Relaxed point defects in PdCdAs4O12 (P-31m)

Each is one defect in a periodic cell, named by the atoms that it adds and removes. Nearby atoms may have rearranged, and its site needn't be the most stable one. Unless it was free, the lattice is the bulk crystal's, which may come from another functional.

One O vacancy (As16Cd4O47Pd4, net moment 2 μB), relaxed in r2SCAN:
71
Lattice="4.8443 -8.3905 0 0 16.781 0 4.8443 -16.781 9.5909" pbc="T T T"
Pd 1.306 0.001 0.61
O 3.962 -6.826 1.336
O 4.198 -4.174 1.316
O 1.507 -2.708 1.295
O 3.937 -1.565 1.277
O 3.937 1.566 1.277
O 1.507 2.71 1.295
O 4.198 4.176 1.316
O 1.524 5.761 1.306
O 3.962 6.828 1.336
O 1.813 8.391 1.312
O 1.524 11.021 1.306
As 4.79 -5.577 2.324
As 4.862 -2.79 2.32
As 2.412 -1.477 2.299
As 2.412 1.478 2.299
As 4.862 2.792 2.32
As 4.79 5.578 2.324
As 2.443 7.001 2.317
As 2.443 9.782 2.317
O 2.958 0.001 3.21
O 5.745 -9.966 3.313
O 5.745 -6.814 3.313
O 5.432 -4.191 3.347
O 3.332 -2.603 3.343
O 5.744 -1.561 3.333
O 5.744 1.563 3.333
O 3.332 2.604 3.343
O 5.432 4.193 3.347
O 3.309 -5.761 3.378
O 3.309 5.762 3.378
O 3.015 8.391 3.367
Cd 7.248 -12.579 4.807
Cd 4.816 -8.39 4.792
Cd 7.248 -4.2 4.807
Cd 4.858 0.001 4.8
O 6.646 -8.39 6.137
O 6.679 -16.78 6.249
O 6.339 -14.166 6.19
O 4.236 -12.577 6.204
O 6.33 -10.991 6.193
O 6.33 -5.789 6.193
O 4.236 -4.203 6.204
O 6.339 -2.614 6.19
O 3.921 -1.588 6.175
O 3.921 1.589 6.175
O 3.909 -9.934 6.255
O 3.909 -6.846 6.255
As 4.828 -13.993 7.232
As 4.834 -11.184 7.23
As 7.258 -9.76 7.213
As 7.258 -7.02 7.213
As 4.834 -5.596 7.23
As 4.828 -2.786 7.232
As 7.225 -18.203 7.256
As 7.225 -15.358 7.256
O 5.731 -15.207 8.247
O 5.453 -12.58 8.238
O 8.144 -11.026 8.215
O 5.731 -9.948 8.236
O 7.856 -8.39 8.194
O 5.731 -6.832 8.236
O 8.144 -5.753 8.215
O 5.453 -4.2 8.238
O 5.731 -1.573 8.247
O 8.152 -19.434 8.251
O 8.152 -14.127 8.251
O 7.784 -16.78 8.396
Pd 7.255 -12.558 9.54
Pd 7.255 -4.221 9.54
Pd 4.871 -8.39 9.556
